Relaxed structures from a DFT study of a regular Si-O bond near the interface of amorphous SiO2 on amorphous InGaZnO4 (model 2)

They can include metastable forms and reference structures, such as a clean host or a free molecule. Learned potentials proposed many of the starting structures, and made any amorphous part.

A reaction's end (FGa20HIn20O150Si35Zn20), relaxed in r2SCAN:
247
Lattice="11 0 0 0 11 0 0 0 26.7144" pbc="T T T"
O 6.99 1.445 0.147
In 8.402 5.782 0.088
In 10.998 9.032 0.073
Zn 9.031 1.155 0.229
O 3.527 9.052 0.161
O 7.253 3.948 0.528
Zn 10.728 3.515 0.614
O 6.708 6.905 0.739
O 6.803 9.486 0.91
Zn 5.91 0.182 1.011
O 9.748 10.544 0.991
Ga 2.547 10.522 1.11
Zn 2.663 7.562 1.246
O 9.733 7.806 1.296
Zn 2.356 2.547 1.723
O 3.957 6.235 1.682
O 4.231 0.05 1.798
O 9.538 2.405 1.78
O 1.439 9.177 1.813
O 1.019 4.069 2.014
O 9.077 5.322 2.089
O 1.625 0.849 2.156
In 8.491 9.226 2.27
Zn 10.563 0.725 2.447
Zn 10.702 6.553 2.358
In 7.891 3.429 2.58
In 5.718 6.654 2.588
O 3.542 3.326 2.95
O 1.486 6.831 2.935
In 2.836 5.238 3.183
O 6.597 1.987 3.346
O 7.466 7.634 3.452
Ga 4.558 10.255 3.465
O 8.933 10.816 3.537
O 6.747 5.059 3.634
Ga 1.622 8.586 3.638
O 3.528 8.748 3.7
In 0.056 3.607 3.793
Ga 8.485 5.976 3.833
O 6.36 10.182 3.751
Zn 4.813 2.387 4.012
O 0.153 1.634 4.243
Zn 1.911 0.829 4.269
Ga 7.352 0.662 4.429
O 9.138 4.063 4.396
O 4.432 6.252 4.408
O 10.062 6.729 4.419
O 3.854 0.621 4.489
O 0.91 10.011 4.614
Zn 10.078 0.089 5.148
O 1.538 4.637 5.068
Zn 6.878 8.674 5.11
Ga 5.722 5.134 5.322
Ga 3.711 7.709 5.448
O 1.785 7.773 5.536
O 8.624 1.341 5.644
O 4.558 3.637 5.585
O 5.024 9.006 5.956
Ga 2.758 3.613 6.126
In 0.239 6.329 6.114
O 6.642 6.723 6.113
O 8.301 9.565 6.091
O 6.17 0.957 6.22
O 2.349 1.796 6.269
In 9.024 3.241 6.407
O 7.032 4.216 6.397
In 4.296 0.067 6.506
Ga 1.079 9.475 6.458
O 10.974 10.965 6.926
O 3.969 6.663 7.019
O 9.541 5.302 7.112
Zn 7.853 0.382 7.284
Zn 6.141 2.68 7.254
Ga 7.725 5.786 7.313
O 2.682 9.876 7.252
Ga 0.88 1.479 7.405
O 10.879 3.015 7.405
O 10.857 8.31 7.428
Zn 5.561 7.736 7.48
Ga 9.037 8.83 7.57
O 2.796 4.109 7.886
O 8.031 2.264 8.123
O 1.053 6.085 8.167
O 8.189 7.394 8.348
Ga 2.959 5.949 8.353
O 4.412 0.608 8.574
Zn 10.982 4.5 8.657
O 8.361 10.117 8.777
Zn 3.329 2.501 8.858
O 5.388 3.055 8.986
O 5.408 8.723 9.043
O 1.659 1.428 9.077
O 7.179 5.232 9.056
Ga 0.648 7.805 9.211
In 3.532 9.699 9.16
O 2.56 7.732 9.525
Ga 8.588 2.688 9.804
O 4.155 5.743 9.8
Ga 8.699 6.162 9.807
Ga 5.64 4.634 9.906
O 0.489 9.564 10.014
Zn 9.822 10.565 10.011
O 9.483 4.373 10.139
O 9.95 1.498 10.156
O 10.315 7.057 10.221
In 7.027 8.937 10.284
In 5.267 1.331 10.409
Ga 0.683 1.983 10.507
O 3.681 2.628 10.84
O 1.035 3.797 10.838
O 3.487 10.584 11.044
O 7.339 2.143 11.089
Ga 3.69 7.063 11.12
O 7.868 7.112 11.17
O 6.088 10.613 11.29
O 8.723 9.729 11.516
Ga 2.734 3.897 11.664
O 5.9 4.728 11.734
In 1.563 10.101 11.716
Zn 10.572 4.667 11.901
O 5.294 7.853 11.854
O 0.902 1.084 12.083
O 2.978 5.667 12.234
In 9.646 7.935 12.235
O 2.699 8.254 12.246
In 7.621 0.383 12.431
Zn 6.919 3.38 12.659
In 4.396 9.635 12.74
O 10.766 6.292 12.837
In 6.672 6.402 12.761
Zn 1.455 7.041 13.146
O 0.304 9.041 13.279
O 2.584 3.397 13.437
O 6.189 1.828 13.485
O 8.07 4.736 13.511
O 10.342 3.483 13.618
O 8.991 0.759 13.824
O 8.148 7.577 13.821
O 2.45 10.463 13.775
In 0.929 2.092 13.87
O 5.656 10.449 14.156
In 3.433 5.065 14.276
O 5.258 6.205 14.396
Si 1.138 9.84 14.459
Si 9.164 4.12 14.57
Si 5.652 0.958 14.751
O 0.16 0.051 14.956
O 2.161 6.529 15.039
Si 9.522 0 15.114
O 4.192 1.458 15.251
Si 8.142 8.125 15.341
O 8.909 9.532 15.299
O 8.294 3.046 15.425
O 4.02 8.232 15.615
O 1.664 2.31 15.714
O 9.808 5.063 15.743
Si 5.28 7.215 15.696
O 1.425 8.922 15.749
O 6.581 8.127 15.797
O 6.643 1.121 16.04
Si 2.508 7.768 16.04
Si 3.185 2.35 16.118
O 3.904 3.923 16.125
O 9.232 0.814 16.473
Si 8.012 1.867 16.485
O 8.865 7.291 16.503
O 5.064 6.187 16.936
F 1.403 4.743 17.076
Si 9.359 5.876 17.076
Si 4.647 4.7 17.404
O 2.536 7.529 17.623
O 3.181 1.948 17.679
O 5.918 3.847 17.832
H 1.345 4.214 17.852
O 8.184 5.095 17.873
O 8.008 2.435 17.998
O 10.46 6.221 18.209
O 0.752 0.779 18.427
Si 7.395 3.836 18.498
O 3.671 4.785 18.664
Si 2.037 1.746 18.788
O 1.411 3.195 19.238
Si 2.567 7.916 19.189
O 9.871 9.768 19.29
O 2.984 9.452 19.47
Si 10.855 0.049 19.585
Si 10.837 6.564 19.742
O 1.125 7.53 19.784
O 2.893 1.08 19.988
O 3.646 7.032 19.986
O 7.362 3.879 20.109
Si 3.815 5.446 20.142
O 9.924 1.141 20.362
O 0.136 5.141 20.494
O 9.703 7.436 20.519
Si 2.56 10.597 20.546
Si 9.295 8.998 20.648
Si 1.27 3.994 20.668
O 5.267 5.261 20.749
O 0.962 10.514 20.653
O 2.668 4.731 21.026
O 7.702 9.064 20.995
Si 6.505 4.452 21.365
Si 9.39 0.61 21.81
O 0.998 2.847 21.769
O 7.768 0.557 21.914
O 9.825 10.002 21.867
O 3.199 10.477 21.993
O 5.88 3.247 22.241
O 7.369 5.466 22.244
Si 7.243 10.029 22.249
O 5.653 9.884 22.341
O 10.037 1.547 22.95
Si 4.403 10.619 23.039
Si 0.472 2.272 23.184
O 4.872 1.119 23.387
O 9.64 5.007 23.397
O 8.804 7.419 23.369
Si 8.271 5.885 23.518
Si 5.316 2.645 23.612
O 7.848 9.752 23.736
O 1.389 1.219 24.025
O 3.964 3.386 24.178
O 0.502 3.502 24.213
O 0.952 6.025 24.282
Si 8.873 8.672 24.396
O 3.889 9.934 24.396
Si 10.793 4.909 24.5
O 6.473 2.828 24.745
O 3.224 7.364 24.811
O 10.316 9.168 24.846
O 7.566 5.63 24.918
Si 2.065 6.388 25.4
Si 4.005 8.671 25.388
O 5.588 8.336 25.456
Si 1.216 1.272 25.655
Si 3.473 3.535 25.713
O 8.165 8.18 25.799
O 2.762 4.97 25.915
O 10.242 4.913 26.045
O 10.794 1.841 26.184
O 2.39 2.371 26.244
O 1.545 10.815 26.264
Si 6.379 2.907 26.368
O 1.306 7.156 26.601
Si 6.741 8.257 26.555
O 4.772 3.182 26.661

A reaction's end (FGa20HIn20O150Si35Zn20), relaxed in r2SCAN:
247
Lattice="11 0 0 0 11 0 0 0 26.7144" pbc="T T T"
In 8.428 5.795 0.067
In 0.04 9.044 0.059
O 3.568 9.1 0.138
Zn 9.06 1.157 0.209
O 7.019 1.452 0.151
O 7.272 3.962 0.51
Zn 10.748 3.518 0.605
O 6.724 6.924 0.704
O 6.861 9.506 0.898
Zn 5.942 0.188 1.025
O 9.788 10.552 0.979
Ga 2.57 10.561 1.087
Zn 2.714 7.614 1.248
O 9.772 7.811 1.28
Zn 2.366 2.573 1.722
O 3.982 6.266 1.676
O 4.252 0.076 1.794
O 9.553 2.413 1.761
O 1.48 9.206 1.801
O 1.023 4.093 2.019
O 1.64 0.873 2.148
O 9.083 5.334 2.073
Zn 10.729 6.54 2.335
In 8.536 9.226 2.256
Zn 10.579 0.741 2.436
In 7.903 3.437 2.559
In 5.747 6.667 2.568
O 3.561 3.356 2.936
O 1.504 6.853 2.925
In 2.853 5.265 3.175
O 6.6 2 3.329
O 7.484 7.645 3.435
Ga 4.557 10.278 3.461
O 8.937 10.829 3.515
O 6.755 5.069 3.625
Ga 1.633 8.603 3.629
O 3.536 8.769 3.707
O 6.356 10.193 3.749
In 0.069 3.618 3.799
Ga 8.495 5.982 3.816
Zn 4.817 2.404 4.01
O 0.152 1.642 4.237
Zn 1.913 0.841 4.26
Ga 7.356 0.669 4.402
O 9.139 4.065 4.379
O 4.443 6.275 4.4
O 10.077 6.726 4.396
O 3.854 0.64 4.484
O 0.904 10.021 4.6
Zn 10.072 0.089 5.138
O 1.542 4.655 5.067
Zn 6.87 8.677 5.094
Ga 5.722 5.149 5.312
Ga 3.718 7.725 5.452
O 1.789 7.786 5.531
O 8.613 1.336 5.63
O 4.555 3.656 5.576
O 5.032 9.018 5.974
Ga 2.764 3.637 6.13
In 0.24 6.338 6.095
O 6.646 6.734 6.107
O 8.304 9.563 6.061
O 6.15 0.987 6.224
O 2.352 1.819 6.249
In 9.003 3.243 6.382
O 7.013 4.221 6.402
Ga 1.069 9.479 6.446
In 4.287 0.087 6.508
O 10.974 10.973 6.915
O 3.973 6.674 7.02
O 9.526 5.305 7.097
O 2.675 9.885 7.234
Zn 7.82 0.385 7.263
Zn 6.118 2.695 7.292
Ga 7.712 5.784 7.315
Ga 0.882 1.493 7.373
O 10.866 3.02 7.373
O 10.831 8.304 7.393
Zn 5.569 7.744 7.489
Ga 9.008 8.819 7.548
O 2.819 4.134 7.892
O 8.005 2.277 8.098
O 1.035 6.077 8.145
Ga 2.956 5.979 8.363
O 8.161 7.393 8.351
O 4.417 0.583 8.588
Zn 10.934 4.514 8.615
O 8.322 10.117 8.742
Zn 3.332 2.543 8.892
O 1.68 1.451 9.037
O 5.377 3.034 9.054
O 7.166 5.223 9.063
O 5.387 8.677 9.091
In 3.514 9.673 9.143
Ga 0.626 7.785 9.173
O 2.539 7.706 9.49
Ga 8.58 2.696 9.767
O 4.163 5.753 9.815
Ga 8.668 6.168 9.821
Ga 5.638 4.636 9.942
O 0.5 9.566 9.917
Zn 9.826 10.553 9.925
O 9.941 1.491 10.059
O 9.47 4.371 10.122
O 10.282 7.077 10.205
In 7.014 8.947 10.307
Ga 0.667 1.97 10.448
In 5.176 1.267 10.47
O 1.019 3.771 10.833
O 3.647 2.621 10.905
O 3.46 10.573 11.026
O 7.387 2.152 11.1
Ga 3.717 7.041 11.148
O 7.833 7.104 11.202
O 6.072 10.598 11.363
O 8.757 9.74 11.454
Ga 2.674 3.874 11.728
In 1.51 10.039 11.658
O 5.932 4.762 11.767
Zn 10.545 4.583 11.896
O 5.277 7.859 11.948
O 0.786 1.021 11.996
In 9.62 7.883 12.233
O 2.663 8.211 12.193
In 7.697 0.426 12.345
O 3.05 5.627 12.28
Zn 6.912 3.388 12.669
O 10.741 6.197 12.803
In 4.31 9.643 12.772
In 6.655 6.418 12.856
Zn 1.399 7.023 13.138
O 0.247 8.869 13.25
O 6.191 1.816 13.426
O 2.38 3.456 13.501
O 10.252 3.302 13.59
O 2.23 10.412 13.65
O 8.033 4.656 13.662
In 0.866 1.96 13.814
O 8.215 7.505 13.869
O 8.21 10.944 14.184
In 3.42 5.1 14.322
O 5.045 10.681 14.335
Si 0.949 9.821 14.415
Si 9.167 3.986 14.631
O 5.285 6.284 14.561
Si 5.473 1.161 14.734
O 10.764 10.914 14.718
O 2.104 6.592 15.029
O 4.212 2.151 15.185
Si 9.267 10.624 15.308
Si 8.138 7.929 15.43
O 1.695 1.182 15.488
O 8.426 2.845 15.518
O 3.958 8.341 15.552
O 6.591 8.411 15.611
Si 5.308 7.464 15.73
O 1.348 8.998 15.749
O 9.932 4.919 15.754
O 9.22 9.071 15.755
Si 2.833 2.118 16.012
F 1.998 3.556 16.003
Si 2.459 7.857 15.998
O 6.428 1.212 16.056
O 3.947 4.765 16.403
Si 7.872 1.723 16.547
O 8.364 6.768 16.532
O 8.975 0.537 16.609
H 3.092 4.516 16.794
Si 9.439 5.7 17.1
O 5.34 6.773 17.207
O 6.305 4.325 17.502
O 3.103 1.978 17.583
Si 5.014 5.244 17.569
O 2.561 7.553 17.581
O 10.578 6.43 18.01
O 7.764 2.287 18.067
O 8.76 4.714 18.184
O 0.727 0.963 18.445
Si 7.475 3.805 18.507
Si 2.052 1.879 18.798
O 4.182 4.958 18.901
Si 2.587 8.033 19.132
O 1.549 3.352 19.234
O 2.964 9.589 19.343
O 9.895 9.898 19.255
Si 10.859 0.183 19.582
Si 10.864 6.685 19.605
O 1.145 7.654 19.726
O 2.941 1.186 19.959
O 7.03 3.962 20.04
O 3.671 7.226 20.006
Si 3.906 5.674 20.334
O 9.914 1.246 20.381
O 0.136 5.261 20.36
O 9.702 7.532 20.372
Si 2.588 10.695 20.48
Si 1.294 4.149 20.626
Si 9.32 9.094 20.588
O 0.991 10.646 20.627
O 2.65 4.946 21.025
O 7.733 9.149 20.965
O 5.225 5.562 21.215
Si 6.448 4.536 21.439
Si 9.424 0.679 21.83
O 1.002 3.02 21.757
O 9.863 10.068 21.832
O 3.256 10.496 21.905
O 7.805 0.617 21.968
O 7.555 5.384 22.201
O 5.855 3.282 22.259
O 5.699 9.921 22.348
Si 7.286 10.076 22.252
O 10.101 1.619 22.95
Si 4.416 10.636 23.001
Si 0.536 2.358 23.163
O 8.862 7.423 23.338
O 4.852 1.139 23.378
O 9.762 5.029 23.401
Si 8.376 5.874 23.496
Si 5.307 2.658 23.622
O 7.904 9.755 23.722
O 1.442 1.271 23.988
O 3.967 3.407 24.199
O 0.6 3.536 24.256
O 1.034 6.061 24.295
O 3.87 9.927 24.334
Si 8.923 8.669 24.375
Si 10.886 4.943 24.527
O 6.476 2.821 24.745
O 3.313 7.359 24.833
O 10.363 9.166 24.831
O 7.64 5.615 24.881
Si 2.136 6.412 25.423
O 5.642 8.425 25.431
Si 4.049 8.708 25.368
Si 1.24 1.3 25.622
Si 3.493 3.549 25.736
O 8.207 8.172 25.776
O 2.801 4.989 25.96
O 10.304 4.951 26.061
O 10.811 1.853 26.155
O 1.572 10.843 26.235
O 2.404 2.389 26.254
Si 6.398 2.908 26.367
Si 6.785 8.285 26.534
O 1.364 7.195 26.604
O 4.794 3.179 26.674

A reaction's end (FGa20HIn20O150Si35Zn20), relaxed in r2SCAN:
247
Lattice="11 0 0 0 11 0 0 0 26.7144" pbc="T T T"
In 8.402 5.756 0.074
In -0.001 9.026 0.068
Zn 9.027 1.147 0.231
O 6.987 1.425 0.158
O 3.532 9.045 0.16
O 7.251 3.929 0.524
Zn 10.733 3.499 0.613
O 6.713 6.885 0.729
O 6.815 9.467 0.9
Zn 5.904 0.15 1.004
O 9.751 10.538 0.991
Ga 2.547 10.514 1.113
Zn 2.663 7.558 1.246
O 9.739 7.805 1.297
Zn 2.356 2.541 1.728
O 3.959 6.232 1.679
O 4.229 0.044 1.801
O 9.539 2.399 1.781
O 1.437 9.171 1.813
O 1.02 4.066 2.014
O 9.076 5.318 2.081
O 1.623 0.843 2.161
Zn 10.708 6.545 2.347
In 8.499 9.225 2.268
Zn 10.563 0.723 2.449
In 7.894 3.429 2.58
In 5.722 6.652 2.579
O 1.488 6.828 2.937
O 3.537 3.323 2.959
In 2.839 5.239 3.182
O 6.599 2 3.361
O 7.466 7.638 3.445
Ga 4.555 10.26 3.475
O 8.934 10.823 3.534
O 6.75 5.064 3.634
Ga 1.613 8.586 3.638
O 3.519 8.755 3.697
O 6.361 10.192 3.744
In 0.06 3.61 3.796
Ga 8.488 5.981 3.823
Zn 4.815 2.394 4.022
O 0.154 1.638 4.25
Zn 1.911 0.831 4.27
Ga 7.358 0.666 4.425
O 9.142 4.068 4.393
O 4.436 6.259 4.401
O 10.064 6.735 4.409
O 3.852 0.629 4.495
O 0.9 10.016 4.614
O 1.537 4.642 5.073
Zn 6.877 8.679 5.102
Zn 10.074 0.094 5.153
Ga 5.724 5.148 5.322
Ga 3.71 7.72 5.435
O 1.781 7.782 5.535
O 8.621 1.348 5.648
O 4.558 3.649 5.593
O 5.019 9.023 5.939
Ga 2.759 3.619 6.131
In 0.238 6.339 6.109
O 6.641 6.741 6.116
O 8.308 9.568 6.072
O 6.165 0.972 6.236
O 2.348 1.804 6.277
In 9.021 3.256 6.404
O 7.031 4.231 6.397
In 4.295 0.082 6.516
Ga 1.075 9.487 6.457
O 10.974 10.98 6.937
O 3.969 6.678 7.005
O 9.546 5.321 7.103
O 2.679 9.891 7.248
Zn 7.845 0.403 7.286
Zn 6.128 2.701 7.264
Ga 7.731 5.804 7.311
Ga 0.88 1.496 7.41
O 10.865 3.024 7.424
O 10.855 8.327 7.433
Zn 5.552 7.762 7.474
Ga 9.031 8.842 7.559
O 2.781 4.117 7.893
O 8.03 2.291 8.123
O 1.059 6.107 8.17
Ga 2.963 5.957 8.337
O 8.187 7.414 8.354
O 4.378 0.643 8.588
Zn 0 4.517 8.665
O 8.369 10.144 8.758
Zn 3.313 2.526 8.899
O 5.369 3.069 8.996
O 7.204 5.235 9.047
O 5.42 8.81 9
O 1.623 1.46 9.101
Ga 0.658 7.826 9.212
In 3.512 9.727 9.162
O 2.571 7.758 9.522
Ga 8.562 2.755 9.797
O 4.181 5.784 9.758
Ga 8.705 6.193 9.814
Ga 5.65 4.658 9.891
Zn 9.873 10.566 9.933
O 0.549 9.603 10.002
O 9.49 4.408 10.141
O 9.876 1.51 10.242
O 10.326 7.093 10.231
In 7.011 8.945 10.296
In 5.242 1.327 10.436
Ga 0.629 2.006 10.522
O 1.007 3.819 10.832
O 3.682 2.662 10.893
O 3.509 10.63 11.049
O 7.3 2.221 11.076
Ga 3.696 7.088 11.085
O 7.887 7.14 11.187
O 6.14 10.637 11.345
O 8.784 9.744 11.461
Ga 2.687 3.914 11.697
O 5.943 4.79 11.692
In 1.576 10.14 11.745
O 5.315 7.895 11.762
Zn 10.56 4.698 11.917
O 0.888 1.112 12.095
O 2.986 5.703 12.194
O 2.72 8.288 12.245
In 7.823 0.492 12.254
In 9.651 7.96 12.256
Zn 6.76 3.394 12.744
In 4.425 9.638 12.702
In 6.669 6.438 12.775
O 10.773 6.319 12.858
Zn 1.46 7.091 13.161
O 0.317 9.064 13.311
O 6.296 1.626 13.454
O 2.428 3.523 13.477
O 10.242 3.465 13.588
O 7.999 4.766 13.557
O 9.004 0.717 13.843
O 8.124 7.653 13.838
O 2.438 10.511 13.797
In 0.863 2.135 13.878
F 5.17 3.863 14.156
In 3.499 5.182 14.225
O 5.204 6.538 14.348
O 5.344 10.387 14.365
Si 1.142 9.877 14.494
H 4.665 2.79 14.614
Si 9.087 4.096 14.572
Si 5.692 0.879 14.75
O 0.171 0.093 14.995
Si 9.537 0.001 15.15
O 4.308 1.891 15.133
O 2.2 6.603 15.053
O 8.198 3.013 15.406
Si 8.159 8.144 15.38
O 8.984 9.519 15.385
O 1.603 2.354 15.736
Si 5.277 7.375 15.746
O 9.803 4.961 15.768
O 4.002 8.364 15.817
O 1.411 8.969 15.799
O 6.619 8.226 15.9
O 6.603 1.051 16.078
Si 2.495 7.819 16.102
Si 3.094 2.502 16.175
O 3.643 4.089 16.266
O 9.21 0.836 16.491
Si 7.963 1.851 16.496
O 8.884 7.227 16.477
O 5.076 6.242 16.905
Si 9.354 5.818 17.074
Si 4.591 4.804 17.435
O 3.196 1.863 17.635
O 2.444 7.453 17.666
O 5.849 3.877 17.755
O 8.152 5.089 17.88
O 7.917 2.435 17.997
O 10.504 6.122 18.172
O 0.762 0.761 18.428
Si 7.309 3.848 18.471
O 3.679 4.883 18.735
Si 2.052 1.728 18.786
O 1.47 3.166 19.245
Si 2.5 7.898 19.221
O 9.897 9.739 19.275
O 2.903 9.445 19.436
Si 10.855 0.04 19.583
Si 10.804 6.498 19.727
O 1.067 7.496 19.822
O 2.934 1.049 19.963
O 7.234 3.896 20.075
O 3.591 7.081 20.072
Si 3.776 5.497 20.233
O 9.893 1.113 20.346
O 9.637 7.383 20.444
O 0.095 5.083 20.489
Si 2.551 10.589 20.539
Si 9.283 8.961 20.613
Si 1.261 3.959 20.651
O 0.955 10.555 20.685
O 5.213 5.323 20.875
O 7.69 9.044 20.965
O 2.62 4.746 21.068
Si 6.462 4.46 21.385
Si 9.388 0.571 21.801
O 0.992 2.812 21.76
O 9.814 9.956 21.842
O 7.767 0.526 21.915
O 3.205 10.437 21.976
O 7.396 5.435 22.232
Si 7.242 9.996 22.235
O 5.865 3.235 22.25
O 5.654 9.853 22.337
O 10.046 1.498 22.943
Si 4.402 10.59 23.028
Si 0.476 2.238 23.175
O 4.863 1.094 23.372
O 9.654 4.974 23.393
O 8.83 7.387 23.36
Si 8.29 5.856 23.508
Si 5.306 2.618 23.615
O 7.849 9.71 23.72
O 1.393 1.192 24.027
O 3.956 3.358 24.187
O 0.507 3.468 24.208
O 0.961 5.997 24.285
Si 8.883 8.644 24.384
O 3.885 9.911 24.388
Si 10.805 4.878 24.496
O 6.462 2.793 24.75
O 3.23 7.342 24.82
O 10.319 9.154 24.84
O 7.572 5.603 24.904
Si 2.068 6.368 25.406
Si 4.008 8.655 25.387
O 5.593 8.325 25.453
Si 1.213 1.255 25.655
Si 3.469 3.514 25.721
O 8.172 8.149 25.787
O 2.763 4.951 25.926
O 10.248 4.889 26.04
O 10.792 1.824 26.184
O 2.385 2.352 26.251
O 1.541 10.799 26.268
Si 6.374 2.884 26.372
Si 6.75 8.237 26.546
O 1.306 7.142 26.603
O 4.769 3.163 26.669

A reaction's end (FGa20HIn20O150Si35Zn20), relaxed in r2SCAN:
247
Lattice="11 0 0 0 11 0 0 0 26.7144" pbc="T T T"
O 7.001 1.42 0.14
In 8.41 5.751 0.06
In 0.024 9.017 0.062
O 3.551 9.089 0.115
Zn 9.043 1.131 0.215
O 7.26 3.929 0.514
Zn 10.732 3.49 0.617
O 6.726 6.899 0.701
O 6.852 9.477 0.9
Zn 5.926 0.157 1.022
O 9.774 10.528 0.99
Ga 2.557 10.537 1.092
Zn 2.707 7.6 1.244
O 9.757 7.792 1.289
Zn 2.348 2.55 1.732
O 3.973 6.255 1.678
O 4.241 0.041 1.801
O 9.532 2.386 1.765
O 1.47 9.178 1.801
O 1.004 4.066 2.03
O 9.066 5.307 2.081
O 1.628 0.847 2.154
Zn 10.71 6.514 2.341
In 8.521 9.206 2.271
Zn 10.562 0.719 2.444
In 7.888 3.41 2.575
In 5.741 6.644 2.57
O 3.558 3.343 2.923
O 1.485 6.828 2.926
In 2.838 5.246 3.174
O 6.587 1.974 3.346
O 7.471 7.62 3.448
Ga 4.541 10.25 3.473
O 8.916 10.809 3.536
O 6.74 5.045 3.634
Ga 1.61 8.577 3.632
O 3.512 8.745 3.712
In 0.047 3.602 3.816
Ga 8.482 5.954 3.831
O 6.34 10.168 3.766
Zn 4.799 2.383 4.006
O 0.134 1.621 4.235
Zn 1.892 0.812 4.271
Ga 7.334 0.648 4.435
O 9.118 4.041 4.403
O 4.427 6.25 4.401
O 10.063 6.695 4.416
O 3.836 0.62 4.489
O 0.886 9.997 4.605
Zn 10.056 0.084 5.149
O 1.525 4.629 5.073
Zn 6.852 8.655 5.112
Ga 5.701 5.122 5.32
Ga 3.688 7.696 5.45
O 1.759 7.76 5.539
O 4.533 3.627 5.577
O 8.597 1.325 5.661
O 4.999 8.991 5.973
Ga 2.74 3.601 6.13
In 0.214 6.307 6.127
O 6.62 6.711 6.119
O 8.274 9.544 6.095
O 6.138 0.951 6.236
O 2.318 1.785 6.263
In 8.98 3.231 6.428
O 6.991 4.199 6.419
In 4.263 0.063 6.512
Ga 1.051 9.455 6.453
O 10.954 10.95 6.921
O 3.935 6.632 7.013
O 9.492 5.293 7.137
O 2.652 9.862 7.248
Zn 7.816 0.37 7.296
Zn 6.101 2.666 7.293
Ga 7.677 5.772 7.34
Ga 0.851 1.47 7.399
O 10.844 3.005 7.407
O 10.821 8.289 7.429
Zn 5.521 7.71 7.484
Ga 9.004 8.807 7.573
O 2.775 4.094 7.889
O 7.979 2.25 8.156
O 1.007 6.053 8.17
Ga 2.918 5.937 8.354
O 8.132 7.393 8.386
O 4.371 0.585 8.582
Zn 10.932 4.474 8.689
O 8.331 10.099 8.778
Zn 3.283 2.508 8.898
O 5.338 3.027 9.032
O 1.623 1.422 9.076
O 7.109 5.226 9.078
O 5.347 8.638 9.082
Ga 0.6 7.777 9.214
In 3.5 9.671 9.157
O 2.514 7.704 9.502
O 4.092 5.701 9.82
Ga 8.639 6.124 9.842
Ga 8.503 2.646 9.86
Ga 5.59 4.608 9.955
O 0.438 9.537 10.018
Zn 9.776 10.551 10.033
O 9.9 1.482 10.155
O 9.404 4.336 10.173
O 10.264 7.024 10.222
In 7.025 8.881 10.243
In 5.185 1.296 10.441
Ga 0.632 1.978 10.493
O 0.974 3.804 10.803
O 3.613 2.633 10.9
O 3.448 10.584 11.039
Ga 3.659 7.026 11.124
O 7.265 2.089 11.161
O 7.812 7.063 11.215
O 6.041 10.546 11.211
O 8.686 9.687 11.523
Ga 2.654 3.925 11.692
In 1.516 10.089 11.707
O 5.847 4.694 11.785
Zn 10.509 4.628 11.912
O 5.244 7.773 11.913
O 0.842 1.07 12.063
In 9.6 7.893 12.247
O 2.644 8.245 12.19
O 2.986 5.672 12.29
In 7.505 0.261 12.471
Zn 6.773 3.294 12.743
In 4.365 9.576 12.694
O 10.725 6.25 12.838
In 6.612 6.361 12.844
Zn 1.405 7.043 13.129
O 0.26 8.99 13.31
O 5.984 1.745 13.544
O 2.31 3.53 13.457
O 10.207 3.417 13.622
O 7.943 4.686 13.577
O 2.388 10.426 13.733
O 8.823 0.709 13.901
In 0.819 2.075 13.852
O 8.132 7.551 13.852
O 5.839 10.289 13.989
In 3.349 5.076 14.37
Si 1.078 9.845 14.458
Si 9.06 4.067 14.599
O 5.225 6.184 14.609
Si 5.644 0.717 14.761
O 0.083 0.07 14.902
O 2.059 6.629 15.028
Si 9.46 10.989 15.164
F 4.234 3.141 15.307
O 4.151 0.732 15.421
Si 8.124 8.122 15.363
O 8.982 9.477 15.391
O 8.2 3.017 15.492
O 1.751 2.075 15.625
O 3.979 8.295 15.611
O 9.785 4.999 15.744
Si 5.283 7.342 15.794
O 6.562 8.288 15.754
O 1.399 9.022 15.812
O 6.634 0.961 16.028
Si 3.277 1.962 15.971
Si 2.468 7.842 16.038
O 9.197 0.824 16.529
Si 7.915 1.815 16.523
O 8.73 7.198 16.528
O 3.347 4.897 16.648
H 2.497 4.932 17.105
Si 9.339 5.821 17.075
O 5.234 6.59 17.236
O 5.844 4.069 17.479
O 3.274 2.139 17.576
Si 4.663 5.136 17.64
O 2.54 7.515 17.624
O 7.719 2.406 18.02
O 8.254 5.008 17.953
O 10.541 6.198 18.104
O 0.829 1.03 18.419
Si 7.189 3.885 18.397
Si 2.171 1.95 18.748
O 4.053 4.968 19.092
Si 2.551 8.02 19.171
O 10.004 9.922 19.211
O 1.648 3.4 19.269
O 2.895 9.588 19.321
Si 10.927 0.249 19.543
Si 10.835 6.604 19.659
O 1.118 7.576 19.738
O 3.048 1.19 19.882
O 6.857 4.058 19.962
O 3.634 7.279 20.108
O 9.921 1.27 20.324
O 9.69 7.537 20.342
Si 2.624 10.737 20.449
O 0.101 5.202 20.454
Si 3.843 5.735 20.498
Si 9.366 9.12 20.526
O 1.032 10.77 20.641
Si 1.311 4.135 20.688
O 7.772 9.187 20.884
O 2.583 5.011 21.192
Si 6.395 4.558 21.437
O 5.172 5.613 21.363
Si 9.442 0.688 21.777
O 1.049 2.945 21.758
O 9.896 10.082 21.778
O 7.826 0.619 21.928
O 3.304 10.511 21.863
O 5.842 3.271 22.241
O 7.571 5.34 22.169
Si 7.319 10.072 22.2
O 5.734 9.9 22.311
O 10.107 1.607 22.919
Si 4.453 10.612 22.974
Si 0.547 2.318 23.165
O 8.86 7.384 23.325
O 4.894 1.107 23.377
O 9.752 4.986 23.402
Si 8.37 5.837 23.481
Si 5.313 2.638 23.612
O 7.94 9.733 23.666
O 1.431 1.227 24.002
O 3.958 3.362 24.191
O 0.605 3.506 24.246
O 1.017 6.033 24.3
O 3.884 9.884 24.288
Si 8.925 8.638 24.354
Si 10.877 4.906 24.528
O 6.476 2.815 24.738
O 3.299 7.333 24.825
O 10.364 9.123 24.825
O 7.627 5.59 24.865
Si 2.126 6.384 25.422
O 5.632 8.396 25.433
Si 4.04 8.684 25.351
Si 1.224 1.272 25.632
Si 3.482 3.514 25.728
O 8.194 8.162 25.755
O 2.797 4.959 25.949
O 10.289 4.912 26.059
O 10.794 1.83 26.157
O 1.55 10.816 26.246
O 2.39 2.362 26.256
Si 6.388 2.88 26.361
Si 6.782 8.261 26.529
O 1.357 7.164 26.607
O 4.784 3.147 26.665
